Relaxed crystal structures

La17MnSn6O36 (P1), relaxed in r2SCAN:
{"group": "P1", "cell": {"a": 10.283, "b": 10.217, "c": 11.344, "alpha": 89.6, "beta": 90.89, "gamma": 119.93}, "sites": [["Mn", "1a", 0.6918, 0.5879, 0.535], ["La", "1a", 0.3084, 0.4147, 0.4636], ["La", "1a", 0.4002, 0.1043, 0.536], ["La", "1a", 0.6062, 0.882, 0.4714], ["La", "1a", 0.9015, 0.2998, 0.5317], ["La", "1a", 0.0912, 0.7134, 0.4678], ["La", "1a", 0.3712, 0.935, 0.8715], ["La", "1a", 0.9561, 0.7412, 0.7871], ["La", "1a", 0.0682, 0.4382, 0.87], ["La", "1a", 0.2563, 0.2174, 0.7961], ["La", "1a", 0.5615, 0.6185, 0.8559], ["La", "1a", 0.7741, 0.0331, 0.7956], ["La", "1a", 0.0413, 0.2649, 0.2047], ["La", "1a", 0.6336, 0.0762, 0.1355], ["La", "1a", 0.7408, 0.7658, 0.2157], ["La", "1a", 0.9318, 0.5551, 0.1304], ["La", "1a", 0.2273, 0.9575, 0.2034], ["La", "1a", 0.4424, 0.3665, 0.1269], ["Sn", "1a", -0.0044, -0.004, 0.0049], ["Sn", "1a", 0.0171, 0.0175, 0.499], ["Sn", "1a", 0.6691, 0.3416, 0.3461], ["Sn", "1a", 0.6906, 0.3302, 0.8184], ["Sn", "1a", 0.326, 0.6704, 0.6659], ["Sn", "1a", 0.3673, 0.6657, 0.1569], ["O", "1a", 0.3603, 0.8462, 0.5507], ["O", "1a", 0.6432, 0.1577, 0.4552], ["O", "1a", 0.1507, 0.5235, 0.5536], ["O", "1a", 0.8375, 0.4922, 0.4606], ["O", "1a", 0.471, 0.6415, 0.5606], ["O", "1a", 0.5228, 0.3729, 0.4536], ["O", "1a", 0.0488, 0.2404, 0.4087], ["O", "1a", 1.0181, 0.8497, 0.6021], ["O", "1a", 0.7396, 0.758, 0.4185], ["O", "1a", 0.2086, 0.1887, 0.5859], ["O", "1a", 0.1923, 0.9822, 0.4043], ["O", "1a", 0.8378, 0.0371, 0.5906], ["O", "1a", 0.0221, 0.1708, 0.8913], ["O", "1a", 0.3019, 0.4902, 0.7734], ["O", "1a", 0.8202, 0.8491, 0.8925], ["O", "1a", 0.5098, 0.8198, 0.7764], ["O", "1a", 0.1429, 0.9685, 0.8974], ["O", "1a", 0.1795, 0.695, 0.7767], ["O", "1a", 0.7132, 0.6071, 0.7114], ["O", "1a", 0.6489, 0.1281, 0.9226], ["O", "1a", 0.3971, 0.1096, 0.7355], ["O", "1a", 0.8792, 0.513, 0.9156], ["O", "1a", 0.8661, 0.2928, 0.7376], ["O", "1a", 0.4554, 0.3665, 0.9263], ["O", "1a", 0.6962, 0.5046, 0.2202], ["O", "1a", 0.9703, 0.8197, 0.1121], ["O", "1a", 0.4948, 0.188, 0.2371], ["O", "1a", 0.1756, 0.1489, 0.1145], ["O", "1a", 0.8199, 0.3081, 0.2425], ["O", "1a", 0.8497, 0.0246, 0.1167], ["O", "1a", 0.3902, 0.9432, 0.072], ["O", "1a", 0.3127, 0.4574, 0.254], ["O", "1a", 0.0678, 0.4416, 0.0693], ["O", "1a", 0.5567, 0.847, 0.2609], ["O", "1a", 0.5379, 0.6322, 0.0752], ["O", "1a", 0.1156, 0.704, 0.2695]]}

La3SnO6 (R3), relaxed in r2SCAN:
{"group": "R3", "cell": {"a": 10.263, "c": 11.489}, "sites": [["La", "9b", 0.0379, 0.268, 0.203], ["La", "9b", 0.962, 0.7407, 0.7924], ["Sn", "3a", 0, 0, 0.0043], ["Sn", "3a", 0, 0, 0.4899], ["O", "9b", 0.0296, 0.1739, 0.8934], ["O", "9b", 0.974, 0.822, 0.1128], ["O", "9b", 0.0468, 0.2701, 0.4022], ["O", "9b", 0.9747, 0.7951, 0.5846]]}

La17Sn6WO36 (P1), relaxed in r2SCAN:
{"group": "P1", "cell": {"a": 10.143, "b": 10.23, "c": 11.651, "alpha": 89.51, "beta": 91.3, "gamma": 119.51}, "sites": [["W", "1a", 0.6751, 0.5831, 0.5514], ["La", "1a", 0.2848, 0.4159, 0.4632], ["La", "1a", 0.4151, 0.1133, 0.5435], ["La", "1a", 0.6179, 0.8953, 0.478], ["La", "1a", 0.8844, 0.3144, 0.5445], ["La", "1a", 0.1068, 0.7315, 0.476], ["La", "1a", 0.3604, 0.9236, 0.8739], ["La", "1a", 0.9583, 0.7368, 0.7755], ["La", "1a", 0.0763, 0.447, 0.8718], ["La", "1a", 0.253, 0.2207, 0.7866], ["La", "1a", 0.5537, 0.6246, 0.8776], ["La", "1a", 0.7761, 0.0318, 0.7925], ["La", "1a", 0.0322, 0.2541, 0.2056], ["La", "1a", 0.6252, 0.0477, 0.1257], ["La", "1a", 0.7463, 0.7695, 0.2139], ["La", "1a", 0.9472, 0.5719, 0.1156], ["La", "1a", 0.2279, 0.9506, 0.2086], ["La", "1a", 0.4311, 0.3572, 0.1198], ["Sn", "1a", 0, -0.0061, -0.0024], ["Sn", "1a", 0.0148, 0.022, 0.4995], ["Sn", "1a", 0.6945, 0.3441, 0.3008], ["Sn", "1a", 0.6602, 0.3002, 0.8381], ["Sn", "1a", 0.3365, 0.6718, 0.6667], ["Sn", "1a", 0.3336, 0.633, 0.1846], ["O", "1a", 0.3724, 0.848, 0.5616], ["O", "1a", 0.6418, 0.1311, 0.5018], ["O", "1a", 0.1569, 0.5316, 0.559], ["O", "1a", 0.8469, 0.5525, 0.5618], ["O", "1a", 0.4827, 0.6388, 0.5587], ["O", "1a", 0.5156, 0.3917, 0.5134], ["O", "1a", 0.0245, 0.2873, 0.3982], ["O", "1a", 1.0541, 0.8822, 0.61], ["O", "1a", 0.7279, 0.7054, 0.425], ["O", "1a", 0.2052, 0.1993, 0.5789], ["O", "1a", 0.2478, 0.9801, 0.4014], ["O", "1a", 0.8523, 0.0455, 0.6004], ["O", "1a", 0.0254, 0.1734, 0.8891], ["O", "1a", 0.3041, 0.4926, 0.7715], ["O", "1a", 0.822, 0.8449, 0.8879], ["O", "1a", 0.5117, 0.8127, 0.7831], ["O", "1a", 0.1456, 0.97, 0.8852], ["O", "1a", 0.1871, 0.6976, 0.7705], ["O", "1a", 0.6904, 0.6206, 0.709], ["O", "1a", 0.6297, 0.1013, 0.9206], ["O", "1a", 0.4442, 0.1459, 0.7513], ["O", "1a", 0.947, 0.5674, 0.9198], ["O", "1a", 0.8471, 0.2921, 0.7519], ["O", "1a", 0.4301, 0.3696, 0.9251], ["O", "1a", 0.6965, 0.5093, 0.188], ["O", "1a", 0.9707, 0.8224, 0.1066], ["O", "1a", 0.4997, 0.1822, 0.2138], ["O", "1a", 0.1737, 0.1378, 0.1116], ["O", "1a", 0.8218, 0.3022, 0.1781], ["O", "1a", 0.8492, 0.0176, 0.1016], ["O", "1a", 0.3652, 0.8919, 0.0699], ["O", "1a", 0.3034, 0.4186, 0.2581], ["O", "1a", 0.1419, 0.487, 0.0786], ["O", "1a", 0.638, 0.906, 0.2834], ["O", "1a", 0.5127, 0.6401, 0.0858], ["O", "1a", 0.0764, 0.7006, 0.2811]]}

La17Sn6ReO36 (P1), relaxed in r2SCAN:
{"group": "P1", "cell": {"a": 10.191, "b": 10.397, "c": 11.528, "alpha": 89.01, "beta": 91.33, "gamma": 120.47}, "sites": [["Re", "1a", 0.7023, 0.6594, 0.577], ["La", "1a", 0.3385, 0.4185, 0.4598], ["La", "1a", 0.4199, 0.1131, 0.5341], ["La", "1a", 0.6112, 0.8997, 0.4657], ["La", "1a", 0.9054, 0.3031, 0.537], ["La", "1a", 0.0884, 0.6998, 0.4637], ["La", "1a", 0.357, 0.9232, 0.8691], ["La", "1a", 0.9413, 0.724, 0.7969], ["La", "1a", 0.0689, 0.4448, 0.8749], ["La", "1a", 0.2676, 0.2334, 0.7965], ["La", "1a", 0.5437, 0.6301, 0.882], ["La", "1a", 0.7704, 0.0306, 0.7908], ["La", "1a", 0.0342, 0.2522, 0.2076], ["La", "1a", 0.6273, 0.0561, 0.124], ["La", "1a", 0.7419, 0.769, 0.2144], ["La", "1a", 0.9433, 0.5634, 0.1347], ["La", "1a", 0.2321, 0.9606, 0.2041], ["La", "1a", 0.4392, 0.3631, 0.1323], ["Sn", "1a", -0.0003, -0.0023, -0.0024], ["Sn", "1a", 0.0472, 0.0391, 0.5118], ["Sn", "1a", 0.6739, 0.3287, 0.3219], ["Sn", "1a", 0.6615, 0.299, 0.8362], ["Sn", "1a", 0.3284, 0.6701, 0.6629], ["Sn", "1a", 0.3329, 0.6349, 0.185], ["O", "1a", 0.3656, 0.8471, 0.5508], ["O", "1a", 0.6468, 0.1596, 0.438], ["O", "1a", 0.1686, 0.5244, 0.5446], ["O", "1a", 0.8731, 0.4629, 0.4083], ["O", "1a", 0.4933, 0.6466, 0.5708], ["O", "1a", 0.496, 0.3249, 0.4074], ["O", "1a", 0.0506, 0.2148, 0.413], ["O", "1a", 0.8976, 0.6824, 0.591], ["O", "1a", 0.7213, 0.7388, 0.4222], ["O", "1a", 0.2563, 0.2134, 0.589], ["O", "1a", 0.1883, 0.9772, 0.4164], ["O", "1a", 0.7928, 0.0583, 0.5971], ["O", "1a", 0.0267, 0.1754, 0.885], ["O", "1a", 0.2934, 0.4935, 0.7745], ["O", "1a", 0.8159, 0.8458, 0.8939], ["O", "1a", 0.4971, 0.8126, 0.7822], ["O", "1a", 0.1417, 0.972, 0.8799], ["O", "1a", 0.1724, 0.6936, 0.7608], ["O", "1a", 0.6674, 0.5865, 0.7339], ["O", "1a", 0.6295, 0.0968, 0.9156], ["O", "1a", 0.4516, 0.147, 0.7438], ["O", "1a", 0.944, 0.5658, 0.9343], ["O", "1a", 0.8497, 0.3022, 0.7462], ["O", "1a", 0.4365, 0.3779, 0.9347], ["O", "1a", 0.6994, 0.5042, 0.2098], ["O", "1a", 0.9742, 0.8267, 0.1101], ["O", "1a", 0.4999, 0.1764, 0.2073], ["O", "1a", 0.1769, 0.1441, 0.1104], ["O", "1a", 0.8198, 0.2963, 0.203], ["O", "1a", 0.8576, 0.0274, 0.1038], ["O", "1a", 0.3626, 0.8999, 0.0653], ["O", "1a", 0.2982, 0.425, 0.2591], ["O", "1a", 0.134, 0.4818, 0.0831], ["O", "1a", 0.6318, 0.9038, 0.2707], ["O", "1a", 0.5166, 0.6355, 0.0913], ["O", "1a", 0.1186, 0.7185, 0.2704]]}

La17MnSn6O36 (P1), relaxed in HSEsol:
{"group": "P1", "cell": {"a": 10.169, "b": 10.113, "c": 11.245, "alpha": 89.64, "beta": 90.79, "gamma": 119.92}, "sites": [["Mn", "1a", 0.6928, 0.5895, 0.5353], ["La", "1a", 0.3075, 0.4136, 0.4638], ["La", "1a", 0.4001, 0.1044, 0.5357], ["La", "1a", 0.6063, 0.883, 0.4706], ["La", "1a", 0.901, 0.2998, 0.5319], ["La", "1a", 0.0918, 0.7131, 0.4672], ["La", "1a", 0.3715, 0.9351, 0.8713], ["La", "1a", 0.9565, 0.741, 0.7877], ["La", "1a", 0.068, 0.4382, 0.8697], ["La", "1a", 0.2572, 0.2184, 0.7961], ["La", "1a", 0.5613, 0.6193, 0.8567], ["La", "1a", 0.774, 0.0334, 0.7953], ["La", "1a", 0.0412, 0.265, 0.2048], ["La", "1a", 0.6332, 0.0756, 0.135], ["La", "1a", 0.7408, 0.7664, 0.2149], ["La", "1a", 0.9322, 0.5555, 0.1302], ["La", "1a", 0.2271, 0.958, 0.2032], ["La", "1a", 0.4422, 0.3672, 0.1271], ["Sn", "1a", -0.004, -0.0035, 0.0044], ["Sn", "1a", 0.0159, 0.016, 0.4991], ["Sn", "1a", 0.6689, 0.3415, 0.3454], ["Sn", "1a", 0.6892, 0.3308, 0.8192], ["Sn", "1a", 0.3266, 0.6704, 0.6656], ["Sn", "1a", 0.3653, 0.6658, 0.1587], ["O", "1a", 0.3602, 0.846, 0.5506], ["O", "1a", 0.643, 0.1577, 0.4543], ["O", "1a", 0.1511, 0.5233, 0.5535], ["O", "1a", 0.8378, 0.4917, 0.4598], ["O", "1a", 0.4721, 0.6416, 0.56], ["O", "1a", 0.5221, 0.3718, 0.4533], ["O", "1a", 0.0481, 0.2401, 0.4089], ["O", "1a", 1.0141, 0.8459, 0.6007], ["O", "1a", 0.7427, 0.7622, 0.4177], ["O", "1a", 0.2083, 0.1873, 0.586], ["O", "1a", 0.1918, 0.9808, 0.4048], ["O", "1a", 0.837, 0.0372, 0.5901], ["O", "1a", 0.022, 0.1712, 0.8907], ["O", "1a", 0.3021, 0.4902, 0.7733], ["O", "1a", 0.8204, 0.8493, 0.8921], ["O", "1a", 0.5097, 0.8197, 0.7763], ["O", "1a", 0.1437, 0.9694, 0.8965], ["O", "1a", 0.1799, 0.6951, 0.7769], ["O", "1a", 0.7129, 0.6041, 0.7136], ["O", "1a", 0.6472, 0.1256, 0.9225], ["O", "1a", 0.3993, 0.1115, 0.7355], ["O", "1a", 0.8809, 0.5141, 0.9159], ["O", "1a", 0.8653, 0.2926, 0.7377], ["O", "1a", 0.4562, 0.3674, 0.9262], ["O", "1a", 0.6958, 0.5049, 0.2199], ["O", "1a", 0.9707, 0.8201, 0.1115], ["O", "1a", 0.4946, 0.1879, 0.2359], ["O", "1a", 0.1756, 0.1492, 0.114], ["O", "1a", 0.8198, 0.3084, 0.241], ["O", "1a", 0.8498, 0.0248, 0.1165], ["O", "1a", 0.3888, 0.9396, 0.0722], ["O", "1a", 0.3113, 0.455, 0.2548], ["O", "1a", 0.0703, 0.4435, 0.0694], ["O", "1a", 0.5585, 0.8487, 0.2609], ["O", "1a", 0.5365, 0.6322, 0.0755], ["O", "1a", 0.1161, 0.7049, 0.2687]]}

La17FeSn6O36 (P1), relaxed in r2SCAN:
{"group": "P1", "cell": {"a": 10.338, "b": 10.289, "c": 11.28, "alpha": 89.51, "beta": 91.48, "gamma": 120.36}, "sites": [["Fe", "1a", 0.7692, 0.634, 0.5379], ["La", "1a", 0.3177, 0.4175, 0.465], ["La", "1a", 0.4004, 0.1034, 0.5365], ["La", "1a", 0.5952, 0.8735, 0.4737], ["La", "1a", 0.896, 0.3006, 0.5325], ["La", "1a", 0.1128, 0.7106, 0.4551], ["La", "1a", 0.3734, 0.9335, 0.8736], ["La", "1a", 0.961, 0.7389, 0.7872], ["La", "1a", 0.0665, 0.4347, 0.8714], ["La", "1a", 0.2527, 0.2134, 0.797], ["La", "1a", 0.5633, 0.6146, 0.8571], ["La", "1a", 0.7723, 0.0303, 0.7962], ["La", "1a", 0.0413, 0.2671, 0.2073], ["La", "1a", 0.6355, 0.0753, 0.138], ["La", "1a", 0.7338, 0.7637, 0.2151], ["La", "1a", 0.9261, 0.5538, 0.1268], ["La", "1a", 0.2362, 0.9672, 0.1974], ["La", "1a", 0.443, 0.379, 0.1279], ["Sn", "1a", -0.0063, -0.0067, 0.007], ["Sn", "1a", 0.0065, 0.029, 0.4802], ["Sn", "1a", 0.6621, 0.3392, 0.3423], ["Sn", "1a", 0.6862, 0.3251, 0.8192], ["Sn", "1a", 0.3217, 0.6667, 0.6741], ["Sn", "1a", 0.3374, 0.672, 0.1575], ["O", "1a", 0.3596, 0.8445, 0.5609], ["O", "1a", 0.6406, 0.158, 0.451], ["O", "1a", 0.1435, 0.5229, 0.5625], ["O", "1a", 0.8288, 0.497, 0.4621], ["O", "1a", 0.46, 0.6411, 0.5667], ["O", "1a", 0.496, 0.3444, 0.4329], ["O", "1a", 0.0513, 0.2567, 0.4132], ["O", "1a", 0.9759, 0.7864, 0.5793], ["O", "1a", 0.7094, 0.7279, 0.4254], ["O", "1a", 0.2011, 0.1737, 0.5823], ["O", "1a", 0.2197, 0.9591, 0.3968], ["O", "1a", 0.8312, 0.038, 0.5881], ["O", "1a", 0.02, 0.1675, 0.8914], ["O", "1a", 0.2978, 0.4858, 0.7789], ["O", "1a", 0.8258, 0.8482, 0.886], ["O", "1a", 0.5096, 0.8164, 0.7842], ["O", "1a", 0.1425, 0.9651, 0.9022], ["O", "1a", 0.1789, 0.694, 0.7852], ["O", "1a", 0.7164, 0.6046, 0.6982], ["O", "1a", 0.6478, 0.1284, 0.9241], ["O", "1a", 0.3928, 0.1065, 0.74], ["O", "1a", 0.878, 0.5163, 0.914], ["O", "1a", 0.8597, 0.2894, 0.7398], ["O", "1a", 0.4503, 0.3617, 0.9256], ["O", "1a", 0.7012, 0.5087, 0.2226], ["O", "1a", 0.97, 0.8186, 0.1189], ["O", "1a", 0.5006, 0.1921, 0.2178], ["O", "1a", 0.1734, 0.1513, 0.1159], ["O", "1a", 0.8221, 0.3134, 0.2468], ["O", "1a", 0.8467, 0.0214, 0.1153], ["O", "1a", 0.3895, 0.9279, 0.0761], ["O", "1a", 0.3055, 0.4631, 0.2562], ["O", "1a", 0.0558, 0.4357, 0.0698], ["O", "1a", 0.5454, 0.8422, 0.2625], ["O", "1a", 0.5685, 0.6307, 0.0645], ["O", "1a", 0.1587, 0.6949, 0.2477]]}

La17CrSn6O36 (P1), relaxed in r2SCAN:
{"group": "P1", "cell": {"a": 10.303, "b": 10.274, "c": 11.332, "alpha": 89.68, "beta": 91.53, "gamma": 120.68}, "sites": [["Cr", "1a", 0.7366, 0.5965, 0.5295], ["La", "1a", 0.3189, 0.4203, 0.4637], ["La", "1a", 0.4228, 0.1144, 0.5381], ["La", "1a", 0.6092, 0.8727, 0.4698], ["La", "1a", 0.9007, 0.293, 0.5342], ["La", "1a", 0.1093, 0.7078, 0.4633], ["La", "1a", 0.3653, 0.9317, 0.8753], ["La", "1a", 0.9542, 0.735, 0.7804], ["La", "1a", 0.0634, 0.4431, 0.8679], ["La", "1a", 0.2475, 0.2178, 0.7889], ["La", "1a", 0.5602, 0.6116, 0.8485], ["La", "1a", 0.7644, 0.0304, 0.7974], ["La", "1a", 0.0402, 0.2632, 0.2055], ["La", "1a", 0.6308, 0.0707, 0.1389], ["La", "1a", 0.7397, 0.7612, 0.2103], ["La", "1a", 0.9381, 0.558, 0.1255], ["La", "1a", 0.227, 0.9603, 0.2055], ["La", "1a", 0.4392, 0.3655, 0.1214], ["Sn", "1a", -0.0063, -0.0054, -0.0007], ["Sn", "1a", 0.0236, -0.0006, 0.4737], ["Sn", "1a", 0.6719, 0.3457, 0.3395], ["Sn", "1a", 0.6633, 0.3097, 0.8394], ["Sn", "1a", 0.3297, 0.6725, 0.6691], ["Sn", "1a", 0.3681, 0.6616, 0.1481], ["O", "1a", 0.3776, 0.8554, 0.5558], ["O", "1a", 0.6493, 0.1638, 0.4461], ["O", "1a", 0.1579, 0.5236, 0.5547], ["O", "1a", 0.8422, 0.5021, 0.4547], ["O", "1a", 0.4761, 0.6441, 0.5722], ["O", "1a", 0.5458, 0.3871, 0.464], ["O", "1a", 0.0626, 0.2729, 0.4071], ["O", "1a", 0.9508, 0.783, 0.5687], ["O", "1a", 0.7063, 0.7133, 0.4105], ["O", "1a", 0.2096, 0.1694, 0.5792], ["O", "1a", 0.2085, 0.97, 0.4142], ["O", "1a", 0.8109, 0.0382, 0.5957], ["O", "1a", 0.0188, 0.1686, 0.8843], ["O", "1a", 0.2936, 0.4855, 0.7724], ["O", "1a", 0.8189, 0.8421, 0.8831], ["O", "1a", 0.5027, 0.8108, 0.791], ["O", "1a", 0.1434, 0.973, 0.8854], ["O", "1a", 0.1805, 0.7043, 0.7626], ["O", "1a", 0.7049, 0.5705, 0.6999], ["O", "1a", 0.6347, 0.1068, 0.9289], ["O", "1a", 0.4497, 0.1476, 0.7457], ["O", "1a", 0.9413, 0.5708, 0.9225], ["O", "1a", 0.837, 0.2932, 0.7425], ["O", "1a", 0.4351, 0.3631, 0.9212], ["O", "1a", 0.6972, 0.5032, 0.2118], ["O", "1a", 0.9721, 0.8244, 0.1111], ["O", "1a", 0.4873, 0.1896, 0.2393], ["O", "1a", 0.1737, 0.1477, 0.1118], ["O", "1a", 0.8168, 0.3071, 0.2377], ["O", "1a", 0.8456, 0.0213, 0.1091], ["O", "1a", 0.3813, 0.9425, 0.0735], ["O", "1a", 0.321, 0.4628, 0.2515], ["O", "1a", 0.0619, 0.4301, 0.0664], ["O", "1a", 0.5553, 0.8419, 0.2554], ["O", "1a", 0.5406, 0.6303, 0.0667], ["O", "1a", 0.1278, 0.7054, 0.2651]]}

La17Sn6RuO36 (P1), relaxed in r2SCAN:
{"group": "P1", "cell": {"a": 10.326, "b": 10.282, "c": 11.387, "alpha": 89.76, "beta": 91.01, "gamma": 120}, "sites": [["Ru", "1a", 0.7016, 0.5801, 0.5311], ["La", "1a", 0.3003, 0.4101, 0.4632], ["La", "1a", 0.4142, 0.1065, 0.5359], ["La", "1a", 0.6114, 0.8808, 0.4748], ["La", "1a", 0.8935, 0.2935, 0.5401], ["La", "1a", 0.1096, 0.7036, 0.4626], ["La", "1a", 0.3687, 0.9315, 0.8711], ["La", "1a", 0.9605, 0.7375, 0.785], ["La", "1a", 0.0669, 0.4432, 0.8697], ["La", "1a", 0.2522, 0.2191, 0.7909], ["La", "1a", 0.5612, 0.6125, 0.8595], ["La", "1a", 0.7692, 0.0308, 0.801], ["La", "1a", 0.0306, 0.2584, 0.2078], ["La", "1a", 0.6246, 0.0641, 0.1378], ["La", "1a", 0.7315, 0.7684, 0.2066], ["La", "1a", 0.9277, 0.5611, 0.126], ["La", "1a", 0.2306, 0.9649, 0.1991], ["La", "1a", 0.4395, 0.3747, 0.1253], ["Sn", "1a", -0.0024, -0.0033, 0.0005], ["Sn", "1a", 0.0328, -0.0037, 0.4808], ["Sn", "1a", 0.6697, 0.3388, 0.3348], ["Sn", "1a", 0.6616, 0.3066, 0.8396], ["Sn", "1a", 0.3312, 0.6679, 0.6702], ["Sn", "1a", 0.3028, 0.6397, 0.1601], ["O", "1a", 0.3677, 0.8471, 0.558], ["O", "1a", 0.646, 0.1653, 0.4465], ["O", "1a", 0.152, 0.5224, 0.5616], ["O", "1a", 0.8425, 0.4916, 0.4498], ["O", "1a", 0.4681, 0.6336, 0.5626], ["O", "1a", 0.525, 0.3685, 0.449], ["O", "1a", 0.0475, 0.2739, 0.4056], ["O", "1a", 1.0141, 0.8212, 0.5881], ["O", "1a", 0.7222, 0.7338, 0.4151], ["O", "1a", 0.2179, 0.1758, 0.577], ["O", "1a", 0.2116, 0.9648, 0.4037], ["O", "1a", 0.8062, 0.0424, 0.6022], ["O", "1a", 0.0244, 0.1739, 0.8872], ["O", "1a", 0.2958, 0.484, 0.7739], ["O", "1a", 0.8281, 0.8471, 0.8845], ["O", "1a", 0.5077, 0.81, 0.7851], ["O", "1a", 0.1475, 0.9731, 0.8892], ["O", "1a", 0.1858, 0.6971, 0.7754], ["O", "1a", 0.7107, 0.5823, 0.7078], ["O", "1a", 0.6316, 0.1057, 0.9252], ["O", "1a", 0.4512, 0.1485, 0.7426], ["O", "1a", 0.9347, 0.5607, 0.9278], ["O", "1a", 0.8427, 0.2968, 0.7496], ["O", "1a", 0.4293, 0.358, 0.9255], ["O", "1a", 0.6955, 0.5046, 0.2193], ["O", "1a", 0.9732, 0.8245, 0.1156], ["O", "1a", 0.4894, 0.1877, 0.2295], ["O", "1a", 0.1707, 0.1469, 0.1149], ["O", "1a", 0.8141, 0.3066, 0.2242], ["O", "1a", 0.8473, 0.0244, 0.1029], ["O", "1a", 0.3744, 0.9289, 0.069], ["O", "1a", 0.2999, 0.4516, 0.2549], ["O", "1a", 0.0971, 0.4635, 0.0775], ["O", "1a", 0.599, 0.8855, 0.273], ["O", "1a", 0.5641, 0.6251, 0.0608], ["O", "1a", 0.1501, 0.6928, 0.2553]]}

La17Sn6VO36 (P1), relaxed in r2SCAN:
{"group": "P1", "cell": {"a": 10.352, "b": 10.242, "c": 11.306, "alpha": 89.9, "beta": 90.79, "gamma": 119.79}, "sites": [["V", "1a", 0.7353, 0.5918, 0.528], ["La", "1a", 0.3081, 0.4121, 0.466], ["La", "1a", 0.4102, 0.1161, 0.5357], ["La", "1a", 0.5914, 0.8794, 0.4747], ["La", "1a", 0.9, 0.2954, 0.5341], ["La", "1a", 0.1169, 0.7104, 0.4615], ["La", "1a", 0.3683, 0.9288, 0.8745], ["La", "1a", 0.9566, 0.7316, 0.7837], ["La", "1a", 0.0604, 0.4361, 0.8671], ["La", "1a", 0.2537, 0.2182, 0.7928], ["La", "1a", 0.5631, 0.6094, 0.8534], ["La", "1a", 0.7688, 0.0254, 0.7978], ["La", "1a", 0.0339, 0.2582, 0.2071], ["La", "1a", 0.6259, 0.0675, 0.1405], ["La", "1a", 0.7285, 0.7667, 0.2055], ["La", "1a", 0.9279, 0.5608, 0.1265], ["La", "1a", 0.2299, 0.9673, 0.2044], ["La", "1a", 0.4427, 0.3757, 0.1241], ["Sn", "1a", -0.0037, -0.0064, 0.0003], ["Sn", "1a", -0.0467, -0.0466, 0.4753], ["Sn", "1a", 0.671, 0.3433, 0.34], ["Sn", "1a", 0.6573, 0.3, 0.8321], ["Sn", "1a", 0.3263, 0.6667, 0.6745], ["Sn", "1a", 0.3005, 0.6375, 0.1517], ["O", "1a", 0.3615, 0.8494, 0.5674], ["O", "1a", 0.6481, 0.1647, 0.4511], ["O", "1a", 0.1475, 0.5202, 0.567], ["O", "1a", 0.8448, 0.4989, 0.4558], ["O", "1a", 0.4614, 0.6399, 0.5612], ["O", "1a", 0.5488, 0.3949, 0.4573], ["O", "1a", 0.0532, 0.2752, 0.4044], ["O", "1a", 0.9669, 0.7881, 0.575], ["O", "1a", 0.7363, 0.7482, 0.4295], ["O", "1a", 0.251, 0.2087, 0.5893], ["O", "1a", 0.2266, 0.9585, 0.4042], ["O", "1a", 0.826, 0.0225, 0.5864], ["O", "1a", 0.018, 0.1682, 0.8868], ["O", "1a", 0.2968, 0.4869, 0.7815], ["O", "1a", 0.8262, 0.8435, 0.8832], ["O", "1a", 0.509, 0.8106, 0.785], ["O", "1a", 0.142, 0.9657, 0.8872], ["O", "1a", 0.181, 0.6959, 0.7798], ["O", "1a", 0.7093, 0.5837, 0.6925], ["O", "1a", 0.6366, 0.1064, 0.9257], ["O", "1a", 0.4463, 0.138, 0.7461], ["O", "1a", 0.9241, 0.552, 0.9256], ["O", "1a", 0.843, 0.2817, 0.7409], ["O", "1a", 0.4421, 0.357, 0.9236], ["O", "1a", 0.6991, 0.5096, 0.2215], ["O", "1a", 0.9713, 0.8228, 0.1172], ["O", "1a", 0.4905, 0.1938, 0.2367], ["O", "1a", 0.1717, 0.1483, 0.1109], ["O", "1a", 0.8154, 0.3086, 0.2307], ["O", "1a", 0.8457, 0.0211, 0.1056], ["O", "1a", 0.3804, 0.9418, 0.0735], ["O", "1a", 0.3035, 0.4568, 0.2492], ["O", "1a", 0.0912, 0.4584, 0.0746], ["O", "1a", 0.5885, 0.8771, 0.2737], ["O", "1a", 0.5681, 0.6253, 0.0579], ["O", "1a", 0.1521, 0.6896, 0.2523]]}
